Relaxed surfaces of Co2Ni9O12 (C2/m)

Miller indices refer to the conventional cell with roughly a = 5.1 Å, b = 8.8 Å, c = 9.7 Å, beta = 100.0°. A slab's termination, or an adsorbate's site, needn't be the most stable one. Unless it was free, the lattice is the bulk crystal's, which may come from another functional.

A (11-1) slab (12 Co, 54 Ni and 72 O atoms), relaxed in r2SCAN+U:
138
Lattice="5.0769 0 0 1.6929 19.9077 0 0 0 26.4978" pbc="T T F"
O 0.595 6.905 7.286
O 3.98 16.859 7.286
O 1.301 1.908 7.384
O 4.686 11.861 7.384
Ni 4.123 5.905 7.66
Ni 2.431 15.859 7.66
Co 4.948 0.941 7.813
Co 3.256 10.895 7.813
O 2.576 4.732 8.042
O 5.961 14.686 8.042
O 1.734 9.814 8.065
O 5.118 19.768 8.065
Ni 5.184 8.463 8.229
Ni 3.492 18.416 8.229
Ni 0.951 3.615 8.259
Ni 4.336 13.569 8.259
O 3.443 7.444 8.745
O 1.751 17.398 8.745
Ni 1.676 6.319 8.844
Ni 5.061 16.273 8.844
Ni 2.47 1.343 8.925
O 4.308 2.364 8.868
Ni 5.855 11.297 8.925
O 2.616 12.318 8.868
O 0.771 0.259 9.44
O 5.111 5.08 9.362
O 4.156 10.213 9.44
O 3.419 15.034 9.362
Ni 3.378 4.029 9.678
Ni 2.541 8.949 9.684
Ni 1.686 13.983 9.678
Ni 5.926 18.903 9.684
O 0.845 7.88 10.08
O 4.23 17.834 10.08
O 1.606 2.778 10.231
O 4.991 12.732 10.231
Ni 4.234 6.701 10.417
Ni 2.542 16.655 10.417
Co 5.064 1.749 10.514
Co 3.372 11.702 10.514
O 2.545 5.541 10.827
O 5.93 15.495 10.827
O 3.429 0.747 10.882
O 1.737 10.701 10.882
Ni 5.091 9.397 11.127
Ni 3.399 19.351 11.127
Ni 0.837 4.423 11.155
Ni 4.222 14.376 11.155
O 4.132 3.21 11.372
O 2.44 13.164 11.372
O 3.381 8.304 11.513
O 1.689 18.258 11.513
Ni 1.708 7.132 11.826
Ni 5.093 17.086 11.826
Co 2.534 2.174 11.879
Co 5.919 12.128 11.879
O 0.926 1.036 12.063
O 4.311 10.99 12.063
O 5.092 5.968 12.195
O 3.4 15.922 12.195
Ni 3.442 4.819 12.551
Ni 2.555 9.9 12.577
Ni 1.75 14.773 12.551
Ni 5.94 19.853 12.577
O 1.862 3.661 12.922
O 0.854 8.726 12.892
O 5.247 13.615 12.922
O 4.239 18.68 12.892
Ni 4.231 7.566 13.249
Ni 2.539 17.52 13.249
O 3.215 1.517 13.576
O 2.532 6.406 13.606
O 1.523 11.471 13.576
O 5.916 16.36 13.606
Ni 1.636 0.359 13.947
Ni 0.83 5.232 13.92
Ni 5.021 10.313 13.947
Ni 4.215 15.186 13.921
O 3.37 9.163 14.302
O 1.678 19.117 14.302
O 4.152 4.142 14.434
O 2.46 14.096 14.434
Co 2.543 3.004 14.619
Co 5.928 12.958 14.619
Ni 1.677 8 14.672
Ni 5.062 17.954 14.672
O 5.081 6.828 14.985
O 3.389 16.782 14.985
O 0.945 1.968 15.125
O 4.33 11.922 15.125
Ni 4.24 0.755 15.343
Ni 2.548 10.709 15.343
Ni 3.371 5.735 15.371
Ni 1.679 15.689 15.371
O 1.649 4.431 15.616
O 5.033 14.385 15.616
O 0.84 9.59 15.671
O 4.225 19.544 15.671
Co 5.09 3.429 15.984
Co 3.398 13.383 15.984
Ni 4.229 8.431 16.08
Ni 2.537 18.384 16.08
O 3.472 2.4 16.267
O 1.78 12.354 16.267
O 2.541 7.252 16.418
O 5.926 17.205 16.418
Ni 1.699 1.149 16.82
Ni 0.845 6.183 16.814
Ni 5.084 11.103 16.82
Ni 4.23 16.137 16.814
O 5.043 0.098 17.135
O 4.306 4.919 17.058
O 3.351 10.051 17.135
O 2.614 14.873 17.058
O 0.77 2.814 17.63
Ni 2.607 3.835 17.573
O 4.154 12.768 17.63
Ni 5.992 13.788 17.573
Ni 1.709 8.813 17.653
Ni 5.094 18.766 17.653
O 5.02 7.688 17.753
O 3.328 17.642 17.753
Ni 4.127 1.563 18.239
Ni 2.435 11.517 18.239
Ni 3.279 6.669 18.268
Ni 1.587 16.623 18.269
O 1.652 5.317 18.433
O 5.037 15.271 18.433
O 2.502 0.446 18.456
O 5.886 10.4 18.456
Co 5.206 4.237 18.684
Co 3.514 14.19 18.684
Ni 4.339 9.227 18.837
Ni 2.647 19.181 18.837
O 3.777 3.27 19.114
O 2.085 13.224 19.114
O 2.79 8.226 19.212
O 6.175 18.18 19.212

A (11-2) slab (12 Co, 54 Ni and 72 O atoms), relaxed in r2SCAN+U:
138
Lattice="5.0769 0 0 1.6933 24.015 0 0 0 25.0556" pbc="T T F"
Ni 2.922 5.594 7.128
Ni 3.769 17.601 7.128
O 2.294 7.316 7.512
O 3.141 19.324 7.512
O 1.549 4.573 7.964
Ni 1.528 9.099 7.972
O 2.396 16.58 7.964
Ni 2.375 21.106 7.972
O 0.576 1.922 8.069
O 1.422 13.929 8.069
O 5.836 10.84 8.339
O 6.683 22.848 8.339
Ni 0.723 6.357 8.39
Ni 1.569 18.365 8.39
Co 5.061 3.542 8.548
Co 5.908 15.549 8.548
O 4.084 5.277 8.621
O 4.931 17.285 8.621
Ni 4.277 0.723 8.704
O 5.015 8.158 8.689
Ni 5.124 12.73 8.704
O 5.861 20.165 8.689
Ni 4.226 10.043 9.106
Ni 5.073 22.05 9.106
O 3.449 2.81 9.251
Ni 3.362 7.268 9.333
O 4.296 14.818 9.251
Ni 4.208 19.275 9.333
O 3.462 11.87 9.483
O 4.308 23.877 9.483
Co 2.506 4.477 9.644
Co 3.353 16.484 9.644
Ni 1.712 1.671 9.729
Ni 2.559 13.678 9.729
O 2.519 9.085 9.751
O 3.365 21.093 9.751
O 1.848 6.254 10.111
Ni 1.707 10.957 10.136
O 2.695 18.261 10.111
Ni 2.553 22.965 10.136
O 0.942 3.513 10.254
O 1.789 15.521 10.254
Ni 0.782 8.091 10.528
Ni 1.628 20.099 10.528
O 5.099 0.778 10.619
O 5.946 12.785 10.619
O 5.063 9.945 10.98
O 5.91 21.952 10.98
Ni 4.247 2.632 11.08
Ni 5.093 14.639 11.08
O 4.12 7.25 11.383
Ni 4.245 11.833 11.362
O 4.966 19.258 11.383
Ni 5.092 23.84 11.362
O 3.22 4.484 11.456
O 4.067 16.492 11.456
Ni 3.338 9.034 11.748
Ni 4.184 21.041 11.748
O 2.544 1.664 11.777
O 3.391 13.672 11.777
Co 2.535 6.26 11.954
Co 3.382 18.268 11.954
O 2.534 10.857 12.104
O 3.381 22.865 12.104
Ni 1.658 3.491 12.206
Ni 2.504 15.499 12.206
O 1.605 7.946 12.308
O 2.452 19.954 12.308
Ni 0.846 0.704 12.528
Ni 1.693 12.711 12.528
O 0.934 5.468 12.747
O 1.781 17.476 12.747
Ni 0.881 9.923 12.85
Ni 1.728 21.931 12.85
O 5.082 2.557 12.952
O 5.929 14.565 12.952
Co 5.081 7.155 13.102
Co 5.927 19.162 13.102
Ni 4.278 4.381 13.307
O 5.072 11.75 13.278
Ni 5.125 16.388 13.307
O 5.918 23.758 13.278
O 4.396 8.93 13.6
O 5.242 20.938 13.6
Ni 3.371 1.582 13.693
O 3.497 6.165 13.672
Ni 4.218 13.589 13.693
O 4.343 18.172 13.672
Ni 3.37 10.783 13.976
Ni 4.216 22.791 13.976
O 2.553 3.47 14.075
O 3.4 15.477 14.075
O 1.671 0.629 14.436
O 2.517 12.637 14.436
Ni 1.758 5.323 14.528
Ni 2.604 17.331 14.528
O 1.597 9.901 14.801
O 2.444 21.909 14.801
Ni 0.833 2.457 14.919
O 0.691 7.161 14.944
Ni 1.679 14.465 14.919
O 1.538 19.168 14.944
O 5.097 4.329 15.305
Ni 5.904 11.744 15.326
O 5.944 16.337 15.305
Ni 6.751 23.751 15.326
Co 5.11 8.938 15.411
Co 5.956 20.945 15.411
O 4.154 1.545 15.573
O 5.001 13.552 15.573
Ni 4.254 6.147 15.723
Ni 5.101 18.155 15.723
O 4.167 10.604 15.805
O 5.013 22.612 15.805
Ni 3.39 3.372 15.949
Ni 4.237 15.379 15.949
Ni 2.492 0.685 16.351
O 2.602 5.257 16.366
O 3.532 8.137 16.434
Ni 3.339 12.692 16.351
O 3.448 17.264 16.366
O 4.378 20.145 16.434
Co 2.555 9.873 16.508
Co 3.402 21.881 16.508
O 1.78 2.575 16.717
Ni 1.817 7.058 16.665
O 2.626 14.582 16.717
Ni 2.663 19.065 16.665
O 1.964 11.493 16.987
O 2.81 23.501 16.987
Ni 1.011 4.316 17.083
O 0.99 8.842 17.092
Ni 1.858 16.324 17.083
O 1.837 20.849 17.092
O 5.322 6.099 17.544
O 6.168 18.106 17.544
Ni 4.694 7.821 17.928
Ni 5.541 19.829 17.928

A (110) slab (12 Co, 54 Ni and 72 O atoms), relaxed in r2SCAN+U:
138
Lattice="5.0769 0 0 1.6926 19.2498 0 0 0 26.7138" pbc="T T F"
O 2.922 9.364 7.144
O 3.768 18.989 7.144
Ni 3.614 0.908 7.308
Ni 4.461 10.533 7.308
O 5.192 2.136 7.407
O 6.038 11.761 7.407
Ni 1.765 3.319 7.619
Ni 2.611 12.944 7.619
O 3.394 4.534 7.782
O 4.24 14.159 7.782
Ni 5.064 5.668 7.939
Ni 5.91 15.293 7.939
O 1.691 6.975 8.303
O 2.537 16.6 8.303
Co 3.353 8.112 8.376
Co 4.199 17.737 8.376
Ni 0.935 0.71 8.511
Ni 1.782 10.335 8.511
O 4.99 9.104 8.638
O 5.836 18.729 8.638
O 2.599 1.935 8.793
O 3.445 11.56 8.793
Ni 4.28 3.121 8.934
Ni 5.126 12.746 8.934
O 0.88 4.335 9.117
O 1.726 13.96 9.117
Ni 2.565 5.535 9.346
Ni 3.412 15.16 9.346
O 4.311 6.72 9.37
O 5.158 16.345 9.37
Co 0.861 7.824 9.766
Co 1.707 17.449 9.766
O 2.443 8.977 9.853
O 3.29 18.602 9.853
Ni 3.397 0.499 10.171
Ni 4.243 10.124 10.171
O 5.1 1.718 10.281
O 5.946 11.343 10.281
Ni 1.703 2.907 10.449
Ni 2.549 12.532 10.449
O 3.389 4.111 10.626
O 4.235 13.736 10.626
Ni 5.013 5.316 10.833
Ni 5.859 14.941 10.833
O 1.506 6.492 11.02
O 2.352 16.117 11.02
O 5.241 8.727 11.377
O 6.087 18.352 11.377
Ni 0.89 0.301 11.554
Ni 1.736 9.926 11.554
O 2.548 1.503 11.722
O 3.394 11.128 11.722
Ni 4.252 2.695 11.903
Ni 5.098 12.32 11.903
O 0.858 3.893 12.072
O 1.704 13.518 12.072
Ni 2.571 5.109 12.209
Ni 3.418 14.734 12.209
O 4.326 6.26 12.601
Co 0.848 7.392 12.639
O 5.172 15.885 12.601
Co 1.694 17.017 12.639
Ni 3.352 0.069 12.951
O 2.447 8.482 12.967
Ni 4.198 9.694 12.951
O 3.293 18.107 12.967
O 5.077 1.269 13.187
O 5.923 10.894 13.187
Ni 1.693 2.469 13.357
Ni 2.539 12.094 13.357
O 3.386 3.669 13.527
O 4.232 13.293 13.527
O 1.786 6.08 13.746
O 2.632 15.705 13.746
Ni 5.111 4.869 13.763
Ni 5.957 14.494 13.763
Co 3.385 7.171 14.075
O 4.983 8.303 14.113
Co 4.231 16.796 14.075
O 5.83 17.927 14.113
Ni 1.661 9.454 14.505
Ni 2.507 19.079 14.505
O 2.528 1.045 14.642
O 3.374 10.67 14.642
Ni 4.211 2.243 14.811
Ni 5.057 11.868 14.811
O 0.838 3.435 14.992
O 1.684 13.06 14.992
Ni 2.496 4.637 15.16
Ni 3.342 14.261 15.16
O 4.068 5.836 15.337
O 4.915 15.46 15.337
O 2.726 8.07 15.693
O 3.573 17.695 15.693
Ni 4.297 9.247 15.881
Ni 5.143 18.872 15.881
O 5.074 0.827 16.088
O 5.92 10.452 16.088
Ni 1.683 2.031 16.265
Ni 2.53 11.656 16.265
O 3.363 3.22 16.433
O 4.209 12.845 16.433
Ni 5.066 4.438 16.542
Ni 5.912 14.063 16.542
O 1.789 5.585 16.861
Co 3.372 6.738 16.948
O 2.635 15.21 16.861
Co 4.218 16.363 16.948
O 4.998 7.843 17.344
O 5.844 17.468 17.344
Ni 1.667 9.027 17.368
Ni 2.513 18.652 17.368
O 2.506 0.602 17.597
O 3.352 10.227 17.597
Ni 4.183 1.817 17.779
Ni 5.029 11.442 17.779
O 0.787 3.002 17.921
O 1.633 12.627 17.921
O 4.32 5.458 18.076
O 5.166 15.083 18.076
Ni 2.451 4.228 18.203
Ni 3.297 13.853 18.203
Co 0.879 6.451 18.338
Co 1.726 16.076 18.337
O 2.541 7.587 18.41
O 3.388 17.212 18.41
Ni 4.245 8.895 18.775
Ni 5.092 18.52 18.775
O 5.069 0.403 18.931
O 5.915 10.028 18.931
Ni 1.621 1.618 19.095
Ni 2.467 11.243 19.095
O 3.271 2.802 19.307
O 4.117 12.427 19.307
Ni 4.848 4.029 19.406
Ni 5.695 13.654 19.406
O 1.311 5.198 19.57
O 2.157 14.823 19.57

A (021) slab (12 Co, 54 Ni and 72 O atoms), relaxed in r2SCAN+U with the first 52 atoms held:
138
Lattice="5.0767 0 0 -1.6914 20.9591 0 0 0 26.3316" pbc="T T F"
Ni 4.259 10.078 11.001
Ni 3.414 20.557 11.001
O 1.87 6.361 11.159
O 1.024 16.84 11.159
Ni 4.23 2.44 11.339
Ni 3.385 12.919 11.339
Ni 3.441 5.273 11.662
O 0.935 9.077 11.688
Ni 2.595 15.752 11.662
O 0.089 19.556 11.688
O 0.845 1.342 11.866
O -0.001 11.821 11.866
Co 2.538 7.994 12.018
Co 1.693 18.473 12.018
O -0.002 4.16 12.176
O -0.848 14.64 12.176
Ni 2.567 0.254 12.421
Ni 1.721 10.734 12.421
O 4.142 7.04 12.629
O 3.296 17.52 12.629
Ni 1.692 3.061 12.684
O 3.473 9.562 12.738
Ni 0.846 13.541 12.684
O 2.628 20.041 12.738
Ni 0.817 5.868 12.947
Ni -0.028 16.348 12.947
O 3.386 1.962 13.192
O 2.54 12.442 13.192
Co 0 8.609 13.349
Co -0.846 19.088 13.349
O 2.539 4.781 13.502
O 1.694 15.26 13.502
Ni -0.057 0.85 13.706
O 1.603 7.526 13.679
Ni -0.902 11.329 13.706
O 0.758 18.005 13.679
Ni 4.23 3.683 14.028
Ni 3.385 14.162 14.028
O 0.668 10.241 14.209
O -0.177 20.721 14.209
Ni 3.356 6.525 14.367
Ni 2.51 17.004 14.367
O 0.845 2.57 14.523
O -0.001 13.05 14.523
O 0.001 5.397 14.835
O -0.845 15.877 14.835
Ni 2.567 1.443 14.992
Ni 1.721 11.922 14.992
O 4.408 8.205 15.15
O 3.563 18.685 15.15
Ni 1.692 4.285 15.331
Ni 0.846 14.764 15.331
Ni 2.117 8.322 7.139
Ni 1.272 18.802 7.139
O 4.613 4.575 7.282
O 3.767 15.055 7.282
Ni 1.024 3.456 7.78
O 3.527 7.19 7.758
Ni 0.178 13.936 7.78
O 2.681 17.669 7.758
O 2.704 9.911 7.896
O 1.858 20.39 7.896
Co 0.033 6.096 8.109
Co -0.813 16.576 8.109
O 2.561 2.378 8.222
O 1.715 12.857 8.222
Ni 4.31 8.884 8.538
Ni 3.465 19.364 8.538
O 1.643 5.225 8.645
O 0.971 7.748 8.566
O 0.797 15.705 8.645
O 0.125 18.228 8.566
Ni 4.134 1.178 8.655
Ni 3.289 11.658 8.655
Ni 3.459 4.007 8.874
Ni 2.613 14.487 8.874
O 0.795 0.097 9.23
O -0.051 10.576 9.23
Co 2.586 6.763 9.39
Co 1.74 17.243 9.39
O 0.01 2.885 9.469
O -0.835 13.365 9.469
Ni 1.649 9.56 9.664
Ni 0.804 20.04 9.664
O 4.169 5.696 9.776
O 3.324 16.176 9.776
Ni 1.699 1.813 9.972
Ni 0.853 12.292 9.972
O 3.188 8.392 10.213
O 2.343 18.872 10.213
Ni 0.858 4.649 10.399
Ni 0.013 15.128 10.399
O 3.388 0.728 10.526
O 2.543 11.208 10.526
O 2.546 3.552 10.854
O 1.7 14.031 10.854
O 4.347 0.428 15.606
Ni 0.892 7.118 15.615
O 3.501 10.908 15.606
Ni 0.046 17.597 15.615
O 3.388 3.182 15.843
O 2.542 13.662 15.843
Co -0.003 9.835 15.993
Co -0.849 20.315 15.993
O 2.51 6.045 16.165
O 1.664 16.525 16.165
Ni 0.018 2.104 16.503
Ni -0.827 12.584 16.503
Ni 4.216 4.837 16.711
O 1.588 8.868 16.658
Ni 3.37 15.317 16.711
O 0.742 19.348 16.658
O 1.798 0.903 16.756
O 0.952 11.382 16.756
Ni 3.294 7.752 16.979
Ni 2.448 18.232 16.979
O 0.885 3.82 17.143
O 0.039 14.299 17.143
Co 3.432 0.011 17.254
Co 2.586 10.491 17.254
O 4.206 9.382 17.631
O 3.36 19.861 17.631
Ni 2.545 2.737 17.696
O -0.12 6.613 17.668
Ni 1.7 13.217 17.696
O -0.966 17.092 17.668
Ni 1.592 5.494 17.944
Ni 0.746 15.973 17.944
O 3.986 1.501 18.078
O 3.14 11.98 18.078
Ni 0.716 8.308 18.295
Ni -0.129 18.787 18.295
O 3.229 4.49 18.467
O 2.383 14.969 18.467
O 2.296 7.228 18.798
O 1.451 17.707 18.798
Ni 3.786 6.134 19.162
Ni 2.94 16.614 19.162

A (111) slab (12 Co, 54 Ni and 72 O atoms), relaxed in r2SCAN+U:
138
Lattice="5.0769 0 0 1.6923 22.3481 0 0 0 25.2703" pbc="T T F"
Ni 3.803 12.582 7.137
Ni 2.085 6.853 7.201
Ni 6.259 20.975 7.178
O 2.755 5.167 7.727
O 3.558 7.916 7.659
O 4.417 10.918 7.699
O 6.193 16.249 7.702
O 1.793 19.263 7.663
O 2.677 21.972 7.683
O 1.864 2.523 7.946
O 5.204 13.63 7.886
Ni 5.055 9.118 8.236
Ni 2.52 17.472 8.22
Ni 2.512 0.778 8.329
Ni 4.336 6.18 8.347
Ni 3.423 20.221 8.306
Co 1.691 14.691 8.358
Co 3.377 3.422 8.459
Ni 0.933 11.877 8.472
O 2.656 12.986 8.62
O 0.924 7.296 8.708
O 5.113 21.327 8.738
O 4.314 1.851 8.752
O 1.68 10.096 8.937
O 4.177 18.443 8.886
O 5.025 4.372 9.023
O 3.309 15.499 8.972
Ni 5.063 16.676 9.323
Ni 5.047 0.026 9.463
Co 0.861 2.698 9.524
Ni 1.713 5.455 9.506
Ni 2.599 8.324 9.466
Ni 3.366 11.072 9.496
Co 4.247 13.882 9.546
Ni 5.924 19.432 9.451
O 2.458 3.745 10.121
O 4.274 9.311 10.14
O 5.813 14.904 10.057
O 1.673 17.655 10.118
O 2.547 20.539 10.144
O 1.526 0.989 10.184
O 3.43 6.512 10.163
O 4.89 12.161 10.184
Ni 3.377 18.707 10.728
Ni 4.276 21.599 10.712
Ni 4.238 4.655 10.836
Ni 5.114 7.534 10.774
Ni 0.901 10.377 10.765
Ni 2.511 15.862 10.771
O 5.08 19.761 11.342
O 5.24 2.902 11.396
O 0.863 5.752 11.393
O 1.724 8.557 11.38
O 3.532 14.066 11.353
O 4.206 16.899 11.367
O 4.313 0.16 11.533
O 2.646 11.307 11.548
Co 0.842 1.176 12.022
Ni 1.748 3.904 12.047
Ni 2.555 6.762 12.027
Co 4.23 12.348 12.02
Ni 5.094 15.123 11.987
Ni 5.889 17.948 11.968
Ni 1.72 20.77 12.037
Ni 3.438 9.576 12.087
O 5.176 10.707 12.54
O 3.491 21.884 12.509
O 4.257 7.797 12.649
O 1.669 16.138 12.622
O 2.524 18.967 12.61
O 3.402 4.969 12.661
O 5.826 13.228 12.731
O 2.434 2.051 12.762
Co 3.392 0.412 13.249
Ni 4.206 3.166 13.233
Ni 2.487 14.359 13.184
Ni 3.371 17.173 13.244
Ni 4.178 20.032 13.224
Ni 5.114 5.987 13.303
Ni 0.832 8.813 13.284
Co 1.696 11.588 13.251
O 4.997 1.427 13.738
O 3.28 12.628 13.723
O 0.846 4.174 13.929
O 1.72 7.036 13.904
O 2.393 9.87 13.918
O 4.202 15.378 13.892
O 5.063 18.184 13.878
O 5.763 21.034 13.875
Ni 1.688 19.28 14.435
Ni 2.549 5.228 14.543
Ni 3.415 8.073 14.5
Ni 5.024 13.558 14.506
Ni 5.888 16.402 14.497
Ni 1.65 2.337 14.559
O 2.707 0.598 15.087
O 3.379 3.396 15.127
O 1.036 11.774 15.088
O 1.652 14.624 15.131
O 2.496 17.423 15.108
O 3.467 20.19 15.15
O 4.252 6.28 15.153
O 5.19 9.031 15.214
Co 1.679 10.053 15.725
Co 5.065 21.237 15.747
Ni 4.263 1.561 15.808
Ni 5.079 4.503 15.82
Ni 2.56 12.863 15.775
Ni 3.327 15.611 15.805
Ni 4.212 18.481 15.765
Ni 0.863 7.259 15.948
O 5.978 19.563 16.248
O 2.617 8.436 16.299
O 4.246 13.839 16.335
O 1.748 5.492 16.385
O 0.813 2.609 16.533
O 6.688 22.084 16.52
O 5.002 16.64 16.563
O 3.269 10.949 16.651
Ni 4.993 12.059 16.799
Co 2.549 20.513 16.812
Ni 1.722 0.81 16.942
Co 4.235 9.245 16.914
Ni 1.59 17.756 16.924
Ni 2.503 3.715 16.964
Ni 5.948 14.818 17.036
Ni 3.406 6.463 17.051
O 4.061 21.413 17.325
O 5.799 10.306 17.386
O 3.171 18.768 17.544
O 3.249 1.963 17.588
O 4.133 4.672 17.608
O 4.81 7.686 17.569
O 1.509 13.018 17.573
O 2.367 16.02 17.612
Ni 4.744 2.96 18.093
Ni 2.122 11.353 18.134
Ni 3.841 17.082 18.071
